Relaxed structures: amorphous Al0.5Sn0.5O1.5N0.17 on GaN

The learned potential PET-MAD made the insulator by melting and quenching. DFT then relaxed each cell, the stacks only partly.

A periodic stack with two interfaces, and hydrogen caps where the channel is cut (Al23Ga120H18N129O76Sn23), relaxed in r2SCAN:
389
Lattice="9.5674 5.5237 0 -9.5674 5.5237 0 0 0 46.736" pbc="T T T"
Ga 1.611 8.298 0.001
Ga 0.013 0.009 0.06
Ga -1.609 2.779 0.084
Ga 1.604 2.756 0.096
Ga 4.785 8.268 0.051
Ga -6.362 5.517 0.19
N 4.808 4.578 0.556
N 7.971 4.624 0.621
N 3.189 7.323 0.621
N -3.139 7.385 0.581
N -0.003 7.381 0.597
N -0.013 1.851 0.673
N -4.754 4.586 0.676
N -1.599 4.639 0.655
N 1.577 4.605 0.654
N -6.354 7.377 0.723
N 6.373 7.361 0.679
N 1.585 10.115 0.7
Ga -0.003 1.843 2.615
Ga 3.197 1.851 2.634
Ga -4.77 4.599 2.618
Ga -1.593 4.615 2.594
Ga 1.588 4.609 2.596
Ga 4.788 4.598 2.553
Ga 7.969 4.6 2.578
Ga -3.178 7.372 2.555
Ga -0.007 7.369 2.558
Ga 3.185 7.357 2.583
Ga 6.377 7.361 2.61
Ga 1.587 10.12 2.627
N 0 0 3.237
N -4.784 2.762 3.237
N -1.595 2.762 3.237
N 1.595 2.762 3.237
N 4.784 2.762 3.237
N -6.378 5.524 3.237
N -3.189 5.524 3.237
N 0 5.524 3.237
N 3.189 5.524 3.237
N 6.378 5.524 3.237
N -1.595 8.286 3.237
N 1.595 8.286 3.237
Ga 0 0 5.194
Ga -4.784 2.762 5.194
Ga -1.595 2.762 5.194
Ga 1.595 2.762 5.194
Ga 4.784 2.762 5.194
Ga -6.378 5.524 5.194
Ga -3.189 5.524 5.194
Ga 0 5.524 5.194
Ga 3.189 5.524 5.194
Ga 6.378 5.524 5.194
Ga -1.595 8.286 5.194
Ga 1.595 8.286 5.194
N -3.189 1.841 5.835
N 0 1.841 5.835
N 3.189 1.841 5.835
N -7.973 4.603 5.835
N -4.784 4.603 5.835
N -1.595 4.603 5.835
N 1.595 4.603 5.835
N 4.784 4.603 5.835
N 7.973 4.603 5.835
N -3.189 7.365 5.835
N 0 7.365 5.835
N 3.189 7.365 5.835
Ga -3.189 1.841 7.792
Ga 0 1.841 7.792
Ga 3.189 1.841 7.792
Ga -7.973 4.603 7.792
Ga -4.784 4.603 7.792
Ga -1.595 4.603 7.792
Ga 1.595 4.603 7.792
Ga 4.784 4.603 7.792
Ga 7.973 4.603 7.792
Ga -3.189 7.365 7.792
Ga 0 7.365 7.792
Ga 3.189 7.365 7.792
N 0 0 8.432
N -4.784 2.762 8.432
N -1.595 2.762 8.432
N 1.595 2.762 8.432
N 4.784 2.762 8.432
N -6.378 5.524 8.432
N -3.189 5.524 8.432
N 0 5.524 8.432
N 3.189 5.524 8.432
N 6.378 5.524 8.432
N -1.595 8.286 8.432
N 1.595 8.286 8.432
Ga 0 0 10.389
Ga -4.784 2.762 10.389
Ga -1.595 2.762 10.389
Ga 1.595 2.762 10.389
Ga 4.784 2.762 10.389
Ga -6.378 5.524 10.389
Ga -3.189 5.524 10.389
Ga 0 5.524 10.389
Ga 3.189 5.524 10.389
Ga 6.378 5.524 10.389
Ga -1.595 8.286 10.389
Ga 1.595 8.286 10.389
N -3.189 1.841 11.029
N 0 1.841 11.029
N 3.189 1.841 11.029
N -7.973 4.603 11.029
N -4.784 4.603 11.029
N -1.595 4.603 11.029
N 1.595 4.603 11.029
N 4.784 4.603 11.029
N 7.973 4.603 11.029
N -3.189 7.365 11.029
N 0 7.365 11.029
N 3.189 7.365 11.029
H -3.189 1.841 12.049
H 0 1.841 12.049
H 3.189 1.841 12.049
H -7.973 4.603 12.049
H -1.595 4.603 12.049
H 4.784 4.603 12.049
H -3.189 7.365 12.049
H 0 7.365 12.049
H 3.189 7.365 12.049
H -3.189 1.841 16.009
H 0 1.841 16.009
H 3.189 1.841 16.009
H -7.973 4.603 16.009
H -1.595 4.603 16.009
H 4.784 4.603 16.009
H -3.189 7.365 16.009
H 0 7.365 16.009
H 3.189 7.365 16.009
N -3.189 1.841 17.029
N 0 1.841 17.029
N 3.189 1.841 17.029
N -7.973 4.603 17.029
N -4.784 4.603 17.029
N -1.595 4.603 17.029
N 1.595 4.603 17.029
N 4.784 4.603 17.029
N 7.973 4.603 17.029
N -3.189 7.365 17.029
N 0 7.365 17.029
N 3.189 7.365 17.029
Ga 0 0 17.669
Ga -4.784 2.762 17.669
Ga -1.595 2.762 17.669
Ga 1.595 2.762 17.669
Ga 4.784 2.762 17.669
Ga -6.378 5.524 17.669
Ga -3.189 5.524 17.669
Ga 0 5.524 17.669
Ga 3.189 5.524 17.669
Ga 6.378 5.524 17.669
Ga -1.595 8.286 17.669
Ga 1.595 8.286 17.669
N 0 0 19.626
N -4.784 2.762 19.626
N -1.595 2.762 19.626
N 1.595 2.762 19.626
N 4.784 2.762 19.626
N -6.378 5.524 19.626
N -3.189 5.524 19.626
N 0 5.524 19.626
N 3.189 5.524 19.626
N 6.378 5.524 19.626
N -1.595 8.286 19.626
N 1.595 8.286 19.626
Ga -3.189 1.841 20.266
Ga 0 1.841 20.266
Ga 3.189 1.841 20.266
Ga -7.973 4.603 20.266
Ga -4.784 4.603 20.266
Ga -1.595 4.603 20.266
Ga 1.595 4.603 20.266
Ga 4.784 4.603 20.266
Ga 7.973 4.603 20.266
Ga -3.189 7.365 20.266
Ga 0 7.365 20.266
Ga 3.189 7.365 20.266
N -3.189 1.841 22.223
N 0 1.841 22.223
N 3.189 1.841 22.223
N -7.973 4.603 22.223
N -4.784 4.603 22.223
N -1.595 4.603 22.223
N 1.595 4.603 22.223
N 4.784 4.603 22.223
N 7.973 4.603 22.223
N -3.189 7.365 22.223
N 0 7.365 22.223
N 3.189 7.365 22.223
Ga 0 0 22.863
Ga -4.784 2.762 22.863
Ga -1.595 2.762 22.863
Ga 1.595 2.762 22.863
Ga 4.784 2.762 22.863
Ga -6.378 5.524 22.863
Ga -3.189 5.524 22.863
Ga 0 5.524 22.863
Ga 3.189 5.524 22.863
Ga 6.378 5.524 22.863
Ga -1.595 8.286 22.863
Ga 1.595 8.286 22.863
N 0 0 24.82
N -4.784 2.762 24.82
N -1.595 2.762 24.82
N 1.595 2.762 24.82
N 4.784 2.762 24.82
N -6.378 5.524 24.82
N -3.189 5.524 24.82
N 0 5.524 24.82
N 3.189 5.524 24.82
N 6.378 5.524 24.82
N -1.595 8.286 24.82
N 1.595 8.286 24.82
Ga -7.976 4.607 25.445
Ga 3.187 7.374 25.445
Ga -0.008 1.855 25.491
Ga 3.182 1.859 25.456
Ga -4.772 4.607 25.463
Ga -1.596 4.591 25.497
Ga 1.589 4.59 25.453
Ga 4.798 4.596 25.456
Ga 7.956 4.6 25.474
Ga -3.184 7.355 25.469
Ga 0.008 7.367 25.455
Ga 6.377 7.364 25.489
N -0.056 1.857 27.446
N 3.163 1.891 27.377
N -7.982 4.633 27.386
N -4.757 4.621 27.417
N 1.588 4.578 27.384
N 4.803 4.577 27.399
N 7.913 4.589 27.438
N -3.154 7.319 27.41
N 0.039 7.37 27.392
N 3.178 7.376 27.392
N 6.333 7.363 27.446
N -1.581 4.566 27.484
Ga 3.198 5.505 27.893
Ga -6.371 5.589 27.939
Ga 0.032 5.524 28.007
Ga 9.532 5.531 27.969
Ga -1.584 8.259 28.037
Ga 1.612 8.313 28.044
Ga 4.742 8.302 28.048
Ga -3.155 5.507 28.106
Ga 6.317 5.524 28.127
Ga -4.778 8.251 28.051
Ga -1.651 2.729 28.194
Ga 1.564 2.745 28.166
O 3.134 5.396 29.724
O 9.267 5.518 29.804
O -6.24 5.733 29.764
O -1.174 8.05 29.835
O -4.489 8.137 29.814
O -5.131 2.989 29.896
O 0.214 5.528 29.88
O 1.775 8.724 29.872
O -2.1 2.443 30.045
N 1.409 2.914 30.02
O 6.182 5.71 30.03
O -2.936 5.38 30.053
Al 1.668 4.645 30.555
Al -6.467 4.223 30.681
Al 7.861 6.168 30.798
Sn 0.108 9.291 30.974
Sn -1.27 6.357 31.067
Sn -4.686 6.655 31.079
Sn -3.613 3.344 31.211
Sn 4.444 5.608 31.256
Sn 1.453 1.464 31.438
O -7.918 4.939 31.706
O -1.616 10.036 31.733
O -5.039 4.713 31.768
O -0.628 1.472 32
O -2.879 7.215 31.99
O 0.183 7.55 32.021
O -6.224 7.399 32.087
N 2.458 5.246 32.182
O 5.179 4.1 32.269
O 5.045 7.215 32.348
O -0.331 5.144 32.524
Al -2.769 8.944 32.536
O -2.58 3.6 32.831
Al 1.044 6.303 33.033
O 1.255 2.753 33.06
Sn -0.694 3.198 33.111
Sn 3.08 3.683 33.468
Al 5.079 6.892 34.193
O -2.332 8.883 34.218
O -5.056 8.103 34.319
O 4.235 5.311 34.472
O 6.699 6.136 34.481
O 1.273 6.857 34.593
O -0.769 2.704 35.05
Sn 5.783 4.198 35.136
O 2.146 3.824 35.343
O 4.624 7.938 35.463
Al -1.705 1.282 35.613
Al -5.503 7.315 35.817
O -7.084 6.732 36.133
Al 1.148 6.697 36.293
Sn 0.925 2.372 36.382
O -4.281 6.251 36.442
O -0.279 0.608 36.479
O 0.057 5.371 36.66
N 4.723 3.479 36.794
Al 3.042 4.459 36.79
O 2.805 6.21 36.902
Al 3.928 7.634 37.01
O 6.95 6.68 37.058
O 0.941 8.108 37.369
Al -4.603 4.939 37.573
O -1.941 9.348 37.65
O -6.034 3.849 37.667
O -3.101 3.92 37.719
O 2.046 3.445 37.858
Sn -1.346 4.914 37.892
Al 8.279 5.511 37.916
O -0.422 2.941 37.994
O -1.801 6.925 38.02
Sn -3.507 7.954 37.986
Al -0.555 8.328 38.325
Al -3.051 2.11 38.515
O 4.795 7.189 38.467
O -4.395 6.13 38.917
O 0.152 10.137 38.898
Sn 1.977 9.254 39.089
N 7.391 6.212 39.411
Sn 0.899 3.337 39.539
O 0.129 7.724 39.848
O -3.927 8.512 39.892
N -1.077 4.811 39.955
O -3.598 2.943 40.22
O -6.92 5.541 40.169
O 2.865 2.9 40.297
O 1.515 5.13 40.319
Al 4.488 7.324 40.267
O 2.932 8.116 40.365
Sn -5.323 6.964 40.477
O 4.403 5.524 40.563
Al 0.057 6.199 40.652
O 0.505 1.787 40.779
Sn -2.868 4.648 40.962
Sn 8.464 5.995 40.981
Al 5.686 4.33 41.069
Al 3.025 4.501 41.144
Al -7.89 6.123 41.511
N -4.03 6.122 41.81
O 7.23 4.503 41.917
O 4.469 3.712 42.213
O -0.766 6.36 42.229
O 0.347 10.612 42.172
O 4.851 7.213 42.486
O 1.97 4.141 42.639
O -1.548 1.258 42.84
O -2.471 3.87 42.779
O -6.017 4.204 42.788
N -6.806 6.803 42.872
O 1.771 6.77 42.878
Sn 3.261 7.985 43.506
Sn -5.008 5.732 43.588
Sn -3.155 2.077 43.708
Sn 3.328 3.127 43.735
Sn 8.173 4.923 43.742
Sn -0.097 7.414 43.762
Al 1.546 5.273 43.862
Al -1.736 4.652 44.189
Al -7.841 6.335 44.368
N -0.108 5.498 44.747
N -1.391 8.633 44.676
O -3.239 5.455 44.835
O 0.2 0.119 44.932
O 2.996 5.069 44.876
O 6.647 5.8 44.855
O -4.834 7.835 44.862
O 4.784 8.105 44.939
O 1.664 8.182 44.892
O 1.716 2.495 45.012
O -1.835 3.05 45.02
O -6.461 5.461 45.115
Ga -1.558 8.346 46.591
Ga -3.202 5.536 46.724
Ga -0.004 5.53 46.698
Ga 3.182 5.468 46.703
Ga 6.394 5.556 46.698
Ga -4.767 8.223 46.684

A periodic stack with two interfaces, and hydrogen caps where the channel is cut (Al23Ga120H18N129O76Sn23), relaxed in r2SCAN:
389
Lattice="9.5674 5.5237 0 -9.5674 5.5237 0 0 0 45.9017" pbc="T T T"
Ga 6.356 5.513 0.041
Ga -1.609 2.719 0.089
Ga -6.361 5.467 0.052
Ga -1.602 8.303 0.09
Ga 1.6 8.266 0.067
Ga 0.018 5.48 0.161
N 0.033 1.829 0.572
N 1.624 4.548 0.649
N -4.732 4.556 0.647
N 4.747 4.594 0.598
N -6.351 7.316 0.64
N 3.211 7.316 0.619
N 1.576 10.111 0.64
N -1.612 4.58 0.668
N 7.966 4.624 0.688
N -3.183 7.346 0.666
N 6.368 7.341 0.681
N 0.001 7.353 0.664
Ga 0.015 1.84 2.557
Ga -7.979 4.606 2.592
Ga -4.771 4.596 2.587
Ga -1.608 4.603 2.61
Ga 1.611 4.588 2.589
Ga 4.772 4.604 2.568
Ga 7.974 4.613 2.609
Ga -6.377 7.362 2.578
Ga -3.195 7.359 2.6
Ga -0.001 7.369 2.616
Ga 3.198 7.351 2.579
Ga 6.372 7.364 2.614
N 0 0 3.237
N -4.784 2.762 3.237
N -1.595 2.762 3.237
N 1.595 2.762 3.237
N 4.784 2.762 3.237
N -6.378 5.524 3.237
N -3.189 5.524 3.237
N 0 5.524 3.237
N 3.189 5.524 3.237
N 6.378 5.524 3.237
N -1.595 8.286 3.237
N 1.595 8.286 3.237
Ga 0 0 5.194
Ga -4.784 2.762 5.194
Ga -1.595 2.762 5.194
Ga 1.595 2.762 5.194
Ga 4.784 2.762 5.194
Ga -6.378 5.524 5.194
Ga -3.189 5.524 5.194
Ga 0 5.524 5.194
Ga 3.189 5.524 5.194
Ga 6.378 5.524 5.194
Ga -1.595 8.286 5.194
Ga 1.595 8.286 5.194
N -3.189 1.841 5.834
N 0 1.841 5.834
N 3.189 1.841 5.834
N -7.973 4.603 5.834
N -4.784 4.603 5.834
N -1.595 4.603 5.834
N 1.595 4.603 5.834
N 4.784 4.603 5.834
N 7.973 4.603 5.834
N -3.189 7.365 5.834
N 0 7.365 5.834
N 3.189 7.365 5.834
Ga -3.189 1.841 7.791
Ga 0 1.841 7.791
Ga 3.189 1.841 7.791
Ga -7.973 4.603 7.791
Ga -4.784 4.603 7.791
Ga -1.595 4.603 7.791
Ga 1.595 4.603 7.791
Ga 4.784 4.603 7.791
Ga 7.973 4.603 7.791
Ga -3.189 7.365 7.791
Ga 0 7.365 7.791
Ga 3.189 7.365 7.791
N 0 0 8.432
N -4.784 2.762 8.432
N -1.595 2.762 8.432
N 1.595 2.762 8.432
N 4.784 2.762 8.432
N -6.378 5.524 8.432
N -3.189 5.524 8.432
N 0 5.524 8.432
N 3.189 5.524 8.432
N 6.378 5.524 8.432
N -1.595 8.286 8.432
N 1.595 8.286 8.432
Ga 0 0 10.389
Ga -4.784 2.762 10.389
Ga -1.595 2.762 10.389
Ga 1.595 2.762 10.389
Ga 4.784 2.762 10.389
Ga -6.378 5.524 10.389
Ga -3.189 5.524 10.389
Ga 0 5.524 10.389
Ga 3.189 5.524 10.389
Ga 6.378 5.524 10.389
Ga -1.595 8.286 10.389
Ga 1.595 8.286 10.389
N -3.189 1.841 11.029
N 0 1.841 11.029
N 3.189 1.841 11.029
N -7.973 4.603 11.029
N -4.784 4.603 11.029
N -1.595 4.603 11.029
N 1.595 4.603 11.029
N 4.784 4.603 11.029
N 7.973 4.603 11.029
N -3.189 7.365 11.029
N 0 7.365 11.029
N 3.189 7.365 11.029
H -3.189 1.841 12.049
H 0 1.841 12.049
H 3.189 1.841 12.049
H -7.973 4.603 12.049
H -1.595 4.603 12.049
H 4.784 4.603 12.049
H -3.189 7.365 12.049
H 0 7.365 12.049
H 3.189 7.365 12.049
H -3.189 1.841 16.009
H 0 1.841 16.009
H 3.189 1.841 16.009
H -7.973 4.603 16.009
H -1.595 4.603 16.009
H 4.784 4.603 16.009
H -3.189 7.365 16.009
H 0 7.365 16.009
H 3.189 7.365 16.009
N -3.189 1.841 17.029
N 0 1.841 17.029
N 3.189 1.841 17.029
N -7.973 4.603 17.029
N -4.784 4.603 17.029
N -1.595 4.603 17.029
N 1.595 4.603 17.029
N 4.784 4.603 17.029
N 7.973 4.603 17.029
N -3.189 7.365 17.029
N 0 7.365 17.029
N 3.189 7.365 17.029
Ga 0 0 17.669
Ga -4.784 2.762 17.669
Ga -1.595 2.762 17.669
Ga 1.595 2.762 17.669
Ga 4.784 2.762 17.669
Ga -6.378 5.524 17.669
Ga -3.189 5.524 17.669
Ga 0 5.524 17.669
Ga 3.189 5.524 17.669
Ga 6.378 5.524 17.669
Ga -1.595 8.286 17.669
Ga 1.595 8.286 17.669
N 0 0 19.626
N -4.784 2.762 19.626
N -1.595 2.762 19.626
N 1.595 2.762 19.626
N 4.784 2.762 19.626
N -6.378 5.524 19.626
N -3.189 5.524 19.626
N 0 5.524 19.626
N 3.189 5.524 19.626
N 6.378 5.524 19.626
N -1.595 8.286 19.626
N 1.595 8.286 19.626
Ga -3.189 1.841 20.266
Ga 0 1.841 20.266
Ga 3.189 1.841 20.266
Ga -7.973 4.603 20.266
Ga -4.784 4.603 20.266
Ga -1.595 4.603 20.266
Ga 1.595 4.603 20.266
Ga 4.784 4.603 20.266
Ga 7.973 4.603 20.266
Ga -3.189 7.365 20.266
Ga 0 7.365 20.266
Ga 3.189 7.365 20.266
N -3.189 1.841 22.223
N 0 1.841 22.223
N 3.189 1.841 22.223
N -7.973 4.603 22.223
N -4.784 4.603 22.223
N -1.595 4.603 22.223
N 1.595 4.603 22.223
N 4.784 4.603 22.223
N 7.973 4.603 22.223
N -3.189 7.365 22.223
N 0 7.365 22.223
N 3.189 7.365 22.223
Ga 0 0 22.863
Ga -4.784 2.762 22.863
Ga -1.595 2.762 22.863
Ga 1.595 2.762 22.863
Ga 4.784 2.762 22.863
Ga -6.378 5.524 22.863
Ga -3.189 5.524 22.863
Ga 0 5.524 22.863
Ga 3.189 5.524 22.863
Ga 6.378 5.524 22.863
Ga -1.595 8.286 22.863
Ga 1.595 8.286 22.863
N 0 0 24.82
N -4.784 2.762 24.82
N -1.595 2.762 24.82
N 1.595 2.762 24.82
N 4.784 2.762 24.82
N -6.378 5.524 24.82
N -3.189 5.524 24.82
N 0 5.524 24.82
N 3.189 5.524 24.82
N 6.378 5.524 24.82
N -1.595 8.286 24.82
N 1.595 8.286 24.82
Ga -4.775 4.606 25.427
Ga 3.182 7.376 25.437
Ga 0.008 1.849 25.463
Ga 3.185 1.864 25.475
Ga -1.585 4.609 25.486
Ga 1.584 4.601 25.457
Ga 4.789 4.601 25.471
Ga 7.969 4.61 25.51
Ga -3.187 7.374 25.456
Ga 0.006 7.365 25.463
Ga 6.377 7.357 25.477
Ga 1.585 10.125 25.458
N 0.01 1.891 27.396
N 3.181 1.907 27.442
N -7.995 4.645 27.4
N -4.752 4.633 27.359
N 1.575 4.62 27.379
N 4.778 4.608 27.428
N -3.173 7.406 27.387
N 0.023 7.392 27.384
N 3.179 7.417 27.363
N 6.358 7.357 27.448
N -1.573 4.631 27.463
N 7.958 4.649 27.527
Ga -6.361 5.562 27.917
Ga 3.162 5.557 27.93
Ga -4.805 2.804 27.969
Ga -1.595 2.771 28.037
Ga -3.174 5.571 28.001
Ga 0.007 0.086 28.07
Ga 1.574 2.819 28.122
Ga 0.034 5.576 28.11
Ga -4.763 8.29 28.084
Ga -1.556 8.286 28.064
Ga 1.587 8.325 28.071
Ga 6.318 5.523 28.163
O -6.285 5.473 29.731
O 2.984 5.707 29.735
O -1.609 2.465 29.849
O 0.276 0.406 29.916
O -3.302 5.743 29.85
O 0.286 5.735 29.936
O -1.433 7.952 29.863
O -4.447 8.3 29.92
O 4.637 8.322 29.859
O 1.336 3.085 29.957
N 1.618 8.355 29.996
O 5.919 5.531 30.086
Al 3.122 7.277 30.602
Al 1.675 4.741 30.821
Sn -7.961 4.752 30.814
Al -2.965 7.392 30.765
Al 0.172 7.348 30.886
Al -0.026 2.16 30.962
Sn -4.791 4.839 31.04
Sn 6.338 7.302 31.036
Al 5.03 4.139 31.105
O -3.258 3.649 31.776
O 1.763 6.424 31.841
O -3.062 8.9 31.847
O -0.028 3.869 31.881
O 3.366 4.36 31.863
O 4.398 7.048 31.93
O -1.483 1.37 32.008
O -1.237 6.823 31.987
N -6.494 4.673 32.191
Sn -1.693 4.887 32.172
O -3.628 6.164 32.205
O 1 1.252 32.357
O 0.19 8.772 32.371
Al -1.65 8.631 32.872
Sn 3.209 6.098 33.277
Sn -6.806 6.131 33.604
O -5.232 7.572 33.634
Sn -0.571 0.811 33.717
O -1.421 10.084 33.947
O 4.89 5.016 33.962
Al 1.08 8.892 33.983
O -2.198 4.847 34.123
O 2.654 8.018 34.126
O -8.386 5.119 34.36
Sn -3.693 6.368 34.384
O -2.333 7.866 34.367
O -2.674 1.588 34.456
O -5.276 5.02 34.499
Sn 3.669 3.5 34.845
O 2.324 5.084 34.815
O 2.273 2.006 35.08
O -0.346 2.271 35.215
Al 5.827 5.901 35.201
Sn -2.108 3.276 35.404
O 0.175 8.419 35.417
Al -1.516 9.042 35.559
Sn 3.754 8.775 35.736
O 4.415 6.773 35.905
O -3.876 3.548 36.224
N 6.887 4.853 36.299
O -3.787 6.697 36.448
Sn 1.078 1.975 36.715
N 3.966 3.815 36.793
O -1.786 4.627 36.84
Sn 2.819 5.783 36.895
O 2.313 7.921 36.975
O -5.7 4.854 37.053
O 0.638 6.037 37.174
Al 0.347 7.797 37.175
O -1.479 8.273 37.224
Al -3.773 5.054 37.256
N -9.312 5.644 37.359
Sn -3.688 8.795 37.432
Al -0.348 4.734 37.835
N 1.039 3.488 38.046
Sn 7.66 5.896 38.041
N -8.562 5.002 38.281
Al -6.701 4.857 38.404
O -2.223 2.275 38.505
O 5.836 5.09 38.693
N 3.08 5.711 38.939
O -3.678 4.91 39.031
O 0.479 7.979 39.188
O -3.939 8.028 39.336
O -1.073 4.696 39.426
O 2.98 9.057 39.579
Al -2.555 3.556 39.706
Sn 2.079 4.089 39.71
O 8.134 4.699 39.664
O -6.033 5.97 39.691
Al 0.206 9.668 39.754
Sn 2.231 7.231 39.924
Al -4.181 6.381 40.132
Sn 6.123 4.241 40.431
Al -6.699 4.791 40.845
Al -0.831 5.617 40.934
O 1.119 5.583 40.906
O -2.512 6.35 40.931
O -3.345 2.844 41.148
O 2.361 2.923 41.235
O 1.133 10.293 41.168
O 4.551 4.621 41.578
O -1.021 4.191 41.924
O -4.712 6.864 41.906
O 2.608 7.555 41.899
O -5.563 4.317 42.031
O -2.385 9.133 41.959
O 7.796 6.12 42.055
O -0.497 6.962 42.209
Sn 0.36 1.21 42.36
Sn -3.126 1.868 42.831
Sn 3.473 3.445 42.848
Sn -2.558 7.311 42.761
Sn 1.273 6.389 42.989
Al -4.842 5.558 43.103
Al 3.254 8.72 43.226
Al 7.772 4.716 43.308
Al -1.494 4.512 43.503
O 2.826 5.284 43.88
N -3.074 5.563 43.881
O 1.952 2.554 43.962
O 4.78 8.047 43.965
O -0.23 10.907 44.008
O -1.871 2.89 44.138
O 6.434 5.672 44.104
O 1.812 8.067 44.144
O -4.666 8.225 44.063
O -6.159 5.009 44.189
O -0.057 5.323 44.231
O -1.757 8.593 44.199
Ga 1.661 2.723 45.773
Ga 3.152 5.484 45.788
Ga -0.012 11.018 45.845
Ga -3.18 5.535 45.853
Ga 4.81 8.242 45.888
Ga -4.765 8.26 45.896
